Relaxed structures: Pm-3m KZnF3(100) on I4mm BaSrTi2O6(110) [perovskite (100)]

2 cells of KZnF3(100) on 1 of BaSrTi2O6(110), with [01-1] along [1-11]; the film is strained by −1.8% and −2.2% in the plane and +1.8% along its normal. The learned potential PET-MAD placed the film on the substrate, for up to three pairs of terminations. DFT then relaxed up to 6 Å on each side of the interface, with the rest of the substrate held and the rest of the film rigid, and the same atoms of each slab alone.

The interface (5 Ba, 30 F, 10 K, 30 O, 5 Sr, 10 Ti and 10 Zn atoms), relaxed in r2SCAN+rVV10:
100
Lattice="5.5915 0 0 -0.0288 5.5914 0 0 0 51.2" pbc="T T F"
O 4.052 1.434 6.522
O 1.283 1.476 6.529
O 1.266 4.208 6.516
O 4.03 4.243 6.534
Ti 2.86 0.03 6.635
Ti 0.057 2.826 6.632
Ba 5.584 0.033 8.435
Sr 2.8 2.828 8.356
O 2.732 0.042 8.493
O 5.501 2.837 8.492
Ti 2.846 0.019 10.486
O 1.295 1.448 10.477
O 4.104 1.436 10.459
Ti 0.034 2.813 10.485
O 1.292 4.233 10.474
O 4.089 4.255 10.465
O 2.739 0.049 12.431
Sr 5.584 0.007 12.431
Ba 2.758 2.819 12.431
O 5.528 2.852 12.431
O 1.331 1.457 14.403
O 4.134 1.45 14.408
Ti -0.013 2.795 14.403
O 1.324 4.246 14.398
O 4.112 4.253 14.403
Ti 2.768 5.59 14.403
Ba 5.568 0.024 16.374
O 2.747 0.056 16.374
Sr 2.774 2.803 16.374
O 5.521 2.845 16.374
O 1.331 1.457 18.346
O 4.134 1.45 18.341
Ti -0.013 2.795 18.346
O 4.112 4.253 18.346
Ti 2.768 5.59 18.346
O 1.324 4.246 18.351
O 2.744 0.048 20.31
Sr 5.578 0.005 20.299
Ba 2.755 2.817 20.298
O 5.53 2.857 20.31
O 1.319 1.439 22.275
O 4.129 1.468 22.289
Ti 5.56 2.781 22.297
O 1.349 4.234 22.29
O 4.134 4.27 22.286
Ti 2.751 5.579 22.297
Sr 2.751 2.803 24.124
Ba 5.557 0.023 24.24
O 2.75 0.069 24.229
O 5.537 2.837 24.229
Zn 2.756 0.04 26.211
F 1.63 1.719 26.245
Zn 5.539 2.835 26.211
F 3.85 3.952 26.221
F 4.383 1.205 26.393
F 1.104 4.468 26.399
F 2.763 0.038 28.296
F 5.533 2.84 28.296
K 5.558 0.046 28.428
K 2.746 2.839 28.368
Zn 2.76 0.043 30.347
Zn 5.541 2.839 30.347
F 1.341 1.427 30.365
F 4.135 1.457 30.37
F 1.357 4.221 30.369
F 4.15 4.252 30.371
F 2.76 0.043 32.398
K 5.556 0.043 32.398
K 2.746 2.839 32.398
F 5.542 2.839 32.398
Zn 2.76 0.043 34.452
F 1.355 1.441 34.452
F 4.151 1.441 34.452
Zn 5.542 2.839 34.452
F 1.341 4.237 34.452
F 4.136 4.237 34.452
F 2.76 0.043 36.506
K 5.556 0.043 36.506
K 2.746 2.839 36.506
F 5.542 2.839 36.506
Zn 2.76 0.043 38.56
F 1.355 1.441 38.56
F 4.151 1.441 38.56
Zn 5.542 2.839 38.56
F 1.341 4.237 38.56
F 4.136 4.237 38.56
F 2.759 0.043 40.607
K 5.554 0.041 40.581
K 2.744 2.837 40.581
F 5.54 2.839 40.607
F 1.354 1.443 42.628
F 4.151 1.44 42.627
F 1.341 4.236 42.627
F 4.136 4.239 42.628
Zn 2.758 0.043 42.67
Zn 5.539 2.839 42.67
K 5.555 0.046 44.554
K 2.745 2.842 44.554
F 2.756 0.044 44.695
F 5.538 2.84 44.695

The strained slab of Pm-3m KZnF3(100) alone (30 F, 10 K and 10 Zn atoms), relaxed in r2SCAN+rVV10:
50
Lattice="5.5915 0 0 -0.0288 5.5914 0 0 0 32" pbc="T T F"
Zn 2.761 0.046 6.849
F 1.356 1.444 6.781
F 4.151 1.444 6.76
Zn 5.542 2.841 6.849
F 1.341 4.24 6.76
F 4.137 4.24 6.781
K 5.558 0.045 8.793
K 2.748 2.841 8.793
F 2.761 0.043 8.857
F 5.542 2.839 8.857
Zn 2.761 0.043 10.903
F 1.357 1.442 10.896
F 4.153 1.44 10.896
Zn 5.543 2.839 10.903
F 1.343 4.236 10.896
F 4.138 4.237 10.896
F 2.763 0.042 12.943
K 5.559 0.042 12.943
K 2.748 2.838 12.943
F 5.544 2.838 12.943
Zn 2.763 0.042 14.997
F 1.358 1.44 14.997
F 4.153 1.44 14.997
Zn 5.544 2.838 14.997
F 1.343 4.236 14.997
F 4.139 4.236 14.997
F 2.763 0.042 17.051
K 5.559 0.042 17.051
K 2.748 2.838 17.051
F 5.544 2.838 17.051
Zn 2.763 0.042 19.105
F 1.358 1.44 19.105
F 4.153 1.44 19.105
Zn 5.544 2.838 19.105
F 1.343 4.236 19.105
F 4.139 4.236 19.105
K 5.557 0.041 21.126
K 2.747 2.836 21.126
F 2.762 0.043 21.152
F 5.543 2.838 21.152
Zn 2.76 0.043 23.215
F 1.357 1.443 23.173
F 4.153 1.439 23.172
Zn 5.542 2.839 23.215
F 1.343 4.235 23.172
F 4.138 4.238 23.173
K 5.558 0.045 25.099
K 2.748 2.841 25.099
F 2.759 0.043 25.24
F 5.54 2.839 25.24

The interface (5 Ba, 30 F, 10 K, 30 O, 5 Sr, 10 Ti and 10 Zn atoms), relaxed in r2SCAN+rVV10:
100
Lattice="5.5915 0 0 -0.0288 5.5914 0 0 0 51.84" pbc="T T F"
O 2.719 0.034 6.823
Ba 2.768 2.816 6.812
O 5.54 2.867 6.823
Sr 0 0.008 7.097
Ti 2.793 0.007 8.72
O 4.146 1.434 8.731
O 1.347 1.451 8.747
Ti -0.013 2.805 8.72
O 4.117 4.235 8.745
O 1.335 4.23 8.764
Ba 5.572 0.024 10.777
O 2.752 0.059 10.75
Sr 2.778 2.807 10.773
O 5.513 2.838 10.75
O 1.331 1.457 12.706
O 4.134 1.45 12.701
Ti -0.013 2.795 12.706
O 1.324 4.246 12.711
O 4.112 4.253 12.706
Ti 2.768 5.59 12.706
O 2.739 0.049 14.678
Sr 5.584 0.007 14.678
Ba 2.758 2.819 14.678
O 5.528 2.852 14.678
O 1.331 1.457 16.65
Ti -0.013 2.795 16.65
O 1.324 4.246 16.645
O 4.112 4.253 16.65
Ti 2.768 5.59 16.65
O 4.134 1.45 16.655
Ba 5.568 0.024 18.622
O 2.747 0.056 18.622
Sr 2.774 2.803 18.622
O 5.521 2.845 18.622
Ti 2.843 0.02 20.58
O 4.108 1.438 20.58
O 1.312 1.456 20.59
Ti 0.033 2.817 20.58
O 1.3 4.231 20.594
O 4.087 4.246 20.581
Sr 0.03 0.028 22.631
O 2.713 0.042 22.561
Ba 2.778 2.829 22.585
O 5.512 2.84 22.56
Ti 2.876 0.03 24.467
O 1.272 1.446 24.509
O 4.099 1.416 24.519
Ti 0.057 2.825 24.466
O 1.265 4.231 24.512
O 4.087 4.271 24.514
F 2.712 0.041 26.527
F 5.495 2.838 26.529
K 5.555 0.038 26.561
K 2.742 2.835 26.562
Zn 2.736 0.041 28.589
F 1.33 1.438 28.594
F 4.125 1.44 28.591
Zn 5.517 2.836 28.589
F 1.321 4.23 28.593
F 4.115 4.237 28.593
F 2.735 0.041 30.632
K 5.531 0.041 30.633
K 2.722 2.836 30.635
F 5.516 2.837 30.631
Zn 2.735 0.041 32.675
F 1.33 1.439 32.675
F 4.126 1.439 32.675
Zn 5.517 2.837 32.675
F 1.316 4.235 32.675
F 4.112 4.235 32.675
F 2.735 0.041 34.73
K 5.531 0.041 34.73
K 2.721 2.837 34.73
F 5.517 2.837 34.73
Zn 2.735 0.041 36.784
F 1.33 1.439 36.784
F 4.126 1.439 36.784
Zn 5.517 2.837 36.784
F 1.316 4.235 36.784
F 4.112 4.235 36.784
F 2.735 0.041 38.838
K 5.531 0.041 38.838
K 2.721 2.837 38.838
F 5.517 2.837 38.838
Zn 2.734 0.042 40.878
F 1.33 1.44 40.884
F 4.126 1.439 40.885
Zn 5.516 2.838 40.878
F 1.316 4.235 40.885
F 4.111 4.236 40.884
F 2.734 0.042 42.923
F 5.515 2.838 42.923
K 5.529 0.042 42.983
K 2.719 2.838 42.983
Zn 2.733 0.044 44.931
Zn 5.514 2.839 44.931
F 1.327 1.442 45
F 4.123 1.442 45.02
F 1.313 4.238 45.02
F 4.109 4.237 45

The strained slab of Pm-3m KZnF3(100) alone (30 F, 10 K and 10 Zn atoms), relaxed in r2SCAN+rVV10:
50
Lattice="5.5915 0 0 -0.0288 5.5914 0 0 0 32" pbc="T T F"
F 2.732 0.043 6.761
F 5.513 2.839 6.761
K 5.53 0.044 6.901
K 2.719 2.84 6.901
Zn 2.733 0.043 8.786
F 1.329 1.441 8.825
F 4.126 1.439 8.826
Zn 5.514 2.838 8.786
F 1.316 4.235 8.826
F 4.111 4.237 8.825
F 2.734 0.042 10.848
F 5.516 2.838 10.848
K 5.531 0.042 10.873
K 2.721 2.838 10.873
Zn 2.735 0.042 12.895
F 1.33 1.44 12.895
F 4.125 1.44 12.895
Zn 5.516 2.838 12.895
F 1.315 4.236 12.895
F 4.111 4.236 12.895
F 2.735 0.042 14.949
K 5.531 0.042 14.949
K 2.72 2.838 14.949
F 5.516 2.838 14.949
Zn 2.735 0.042 17.003
F 1.33 1.44 17.003
F 4.125 1.44 17.003
Zn 5.516 2.838 17.003
F 1.315 4.236 17.003
F 4.111 4.236 17.003
F 2.735 0.042 19.057
K 5.531 0.042 19.057
K 2.72 2.838 19.057
F 5.516 2.838 19.057
Zn 2.734 0.043 21.097
F 1.329 1.441 21.103
F 4.126 1.44 21.104
Zn 5.515 2.838 21.097
F 1.315 4.236 21.104
F 4.111 4.237 21.103
F 2.734 0.043 23.142
F 5.515 2.839 23.142
K 5.529 0.043 23.202
K 2.718 2.839 23.202
Zn 2.732 0.045 25.15
Zn 5.514 2.84 25.15
F 1.327 1.443 25.219
F 4.123 1.443 25.239
F 1.313 4.239 25.239
F 4.108 4.239 25.219

The interface (5 Ba, 30 F, 10 K, 30 O, 5 Sr, 10 Ti and 10 Zn atoms), relaxed in r2SCAN+rVV10:
100
Lattice="5.5915 0 0 -0.0288 5.5914 0 0 0 51.84" pbc="T T F"
Ba 2.768 2.816 6.748
O 2.719 0.034 6.759
O 5.54 2.867 6.759
Sr 0 0.008 7.033
Ti 2.793 0.007 8.656
O 4.146 1.434 8.667
O 1.347 1.451 8.683
Ti -0.013 2.805 8.655
O 1.335 4.23 8.699
O 4.117 4.235 8.681
Ba 5.572 0.024 10.713
O 2.752 0.059 10.686
Sr 2.778 2.807 10.708
O 5.513 2.838 10.686
O 1.331 1.457 12.642
O 4.134 1.45 12.637
Ti -0.013 2.795 12.642
O 1.324 4.246 12.647
O 4.112 4.253 12.642
Ti 2.768 5.59 12.642
O 2.739 0.049 14.614
Sr 5.584 0.007 14.614
Ba 2.758 2.819 14.614
O 5.528 2.852 14.614
O 1.331 1.457 16.586
O 4.134 1.45 16.591
Ti -0.013 2.795 16.586
O 1.324 4.246 16.581
O 4.112 4.253 16.586
Ti 2.768 5.59 16.586
Ba 5.568 0.024 18.557
O 2.747 0.056 18.557
Sr 2.774 2.803 18.557
O 5.521 2.845 18.557
Ti 2.845 0.03 20.514
O 1.307 1.449 20.537
O 4.1 1.441 20.509
Ti 0.034 2.828 20.513
O 1.305 4.222 20.52
O 4.094 4.249 20.528
O 2.716 0.03 22.495
O 5.515 2.816 22.497
Ba 2.772 2.851 22.538
Sr 0.028 0.081 22.579
O 4.139 1.341 24.334
O 1.247 4.218 24.338
Ti 2.859 0.127 24.389
Ti 0.036 2.935 24.389
O 1.321 1.405 24.549
O 4.08 4.179 24.561
F 5.447 2.743 26.453
F 2.64 5.543 26.453
Zn 1.191 1.275 26.64
Zn 3.975 4.074 26.655
F 2.601 2.694 26.894
F 5.383 5.487 26.906
F 1.21 1.296 28.699
K 4.002 1.294 28.722
K 1.193 4.088 28.723
F 3.987 4.089 28.704
Zn 1.209 1.296 30.742
F 5.396 2.694 30.742
Zn 3.991 4.092 30.746
F 2.586 5.491 30.742
F 2.599 2.695 30.762
F 5.382 5.489 30.76
F 1.209 1.296 32.789
K 4.005 1.296 32.789
K 1.194 4.092 32.789
F 3.99 4.092 32.789
Zn 1.209 1.296 34.843
F 2.6 2.694 34.843
F 5.395 2.694 34.843
Zn 3.99 4.092 34.843
F 2.585 5.49 34.843
F 5.381 5.49 34.843
F 1.209 1.296 36.897
K 4.005 1.296 36.897
K 1.194 4.092 36.897
F 3.99 4.092 36.897
Zn 1.209 1.296 38.951
F 2.6 2.694 38.951
F 5.395 2.694 38.951
Zn 3.99 4.092 38.951
F 2.585 5.49 38.951
F 5.381 5.49 38.951
F 1.208 1.297 40.998
K 4.003 1.295 40.973
K 1.193 4.09 40.973
F 3.989 4.092 40.998
F 2.6 2.693 43.018
F 5.395 2.697 43.019
F 2.585 5.492 43.019
F 5.381 5.489 43.018
Zn 1.207 1.297 43.061
Zn 3.988 4.093 43.061
K 4.004 1.299 44.946
K 1.194 4.095 44.946
F 1.205 1.298 45.086
F 3.987 4.093 45.086
